Relaxed surfaces of HfO2 (I41/amd)

Miller indices refer to the conventional cell with roughly a = 4.0 Å, c = 10.5 Å. A slab's termination, or an adsorbate's site, needn't be the most stable one. Unless it was free, the lattice is the bulk crystal's, which may come from another functional.

A (100) slab (8 Hf and 16 O atoms), relaxed in r2SCAN:
24
Lattice="3.9926 0 0 0 10.546 0 0 0 20.9889" pbc="T T F"
O 1.996 0.464 7.389
O 0 2.172 7.389
O 1.996 4.573 7.469
O 0 8.61 7.469
Hf 1.996 2.654 7.695
Hf 0 10.528 7.695
Hf 1.996 5.279 9.322
Hf 0 7.903 9.322
O 0 5.784 9.364
O 1.996 7.398 9.364
O 1.996 3.057 9.593
O 0 10.126 9.593
O 1.996 4.853 11.396
O 0 8.33 11.396
O 1.996 0.511 11.625
O 0 2.125 11.625
Hf 0 0.006 11.667
Hf 1.996 2.63 11.667
Hf 1.996 5.255 13.294
Hf 0 7.928 13.294
O 1.996 3.337 13.52
O 0 9.846 13.52
O 0 5.737 13.6
O 1.996 7.445 13.6

A (100) slab with F added as an adsorbate (1 F, 16 Hf and 32 O atoms, net moment 1 μB), relaxed in r2SCAN with the first 24 atoms held:
49
Lattice="7.9852 0 0 0 10.546 0 0 0 20.9889" pbc="T T F"
O 1.996 0.464 6.139
O 5.989 0.464 6.139
O 0 2.172 6.139
O 3.993 2.172 6.139
O 1.996 4.573 6.219
O 5.989 4.573 6.219
O 0 8.61 6.219
O 3.993 8.61 6.219
Hf 1.996 2.654 6.445
Hf 5.989 2.654 6.445
Hf 0 10.528 6.445
Hf 3.993 10.528 6.445
Hf 1.996 5.279 8.072
Hf 5.989 5.279 8.072
O 0 5.784 8.114
O 3.993 5.784 8.114
O 1.996 7.398 8.114
O 5.989 7.398 8.114
Hf 0 7.903 8.072
Hf 3.993 7.903 8.072
O 1.996 3.057 8.343
O 5.989 3.057 8.343
O 0 10.126 8.343
O 3.993 10.126 8.343
O 6.009 4.851 10.128
O 4.022 8.365 10.135
O 7.961 8.361 10.138
O 2.008 4.775 10.223
O 2.001 0.532 10.279
O 5.992 0.557 10.337
Hf 2.009 2.677 10.342
Hf 0.009 0.036 10.407
Hf 3.992 0.031 10.411
O 0.017 2.174 10.435
Hf 5.995 2.669 10.439
O 3.981 2.174 10.478
Hf 5.992 5.301 12.022
Hf 4.003 7.954 12.029
Hf 7.977 7.962 12.035
O 4.013 5.785 12.183
O 0.022 9.889 12.25
O 5.989 3.384 12.277
Hf 1.996 5.349 12.308
O 7.972 5.791 12.255
O 1.997 7.478 12.299
O 3.975 9.883 12.25
O 1.778 3.195 12.355
O 5.99 7.495 12.373
F 2.139 5.202 14.22

A (100) slab with F added as an adsorbate (1 F, 16 Hf and 32 O atoms, net moment 1 μB), relaxed in r2SCAN with the first 24 atoms held:
49
Lattice="7.9852 0 0 0 10.546 0 0 0 20.9889" pbc="T T F"
O 1.996 0.464 6.139
O 5.989 0.464 6.139
O 0 2.172 6.139
O 3.993 2.172 6.139
O 1.996 4.573 6.219
O 5.989 4.573 6.219
O 0 8.61 6.219
O 3.993 8.61 6.219
Hf 1.996 2.654 6.445
Hf 5.989 2.654 6.445
Hf 0 10.528 6.445
Hf 3.993 10.528 6.445
Hf 1.996 5.279 8.072
Hf 5.989 5.279 8.072
O 0 5.784 8.114
O 3.993 5.784 8.114
O 1.996 7.398 8.114
O 5.989 7.398 8.114
Hf 0 7.903 8.072
Hf 3.993 7.903 8.072
O 1.996 3.057 8.343
O 5.989 3.057 8.343
O 0 10.126 8.343
O 3.993 10.126 8.343
O 2.019 4.805 10.15
O 4.178 8.361 10.121
O 7.868 8.356 10.135
O 5.933 4.85 10.15
O 1.991 0.502 10.342
Hf 3.985 0.015 10.411
O 5.985 0.512 10.423
O 3.989 2.122 10.374
O 7.98 2.126 10.381
Hf 1.989 2.636 10.411
Hf 5.985 2.628 10.419
Hf 7.982 10.536 10.422
O 2.04 7.412 11.355
Hf 5.966 5.247 12.045
Hf 0.029 7.898 12.042
Hf 4.054 7.921 11.996
Hf 1.981 5.246 12.069
O 2.002 3.338 12.274
O 5.968 3.337 12.274
O 7.959 5.702 12.253
O 6.018 7.464 12.309
O 0.085 9.811 12.273
O 3.895 9.817 12.264
O 3.966 5.796 12.424
F 1.699 7.226 13.437
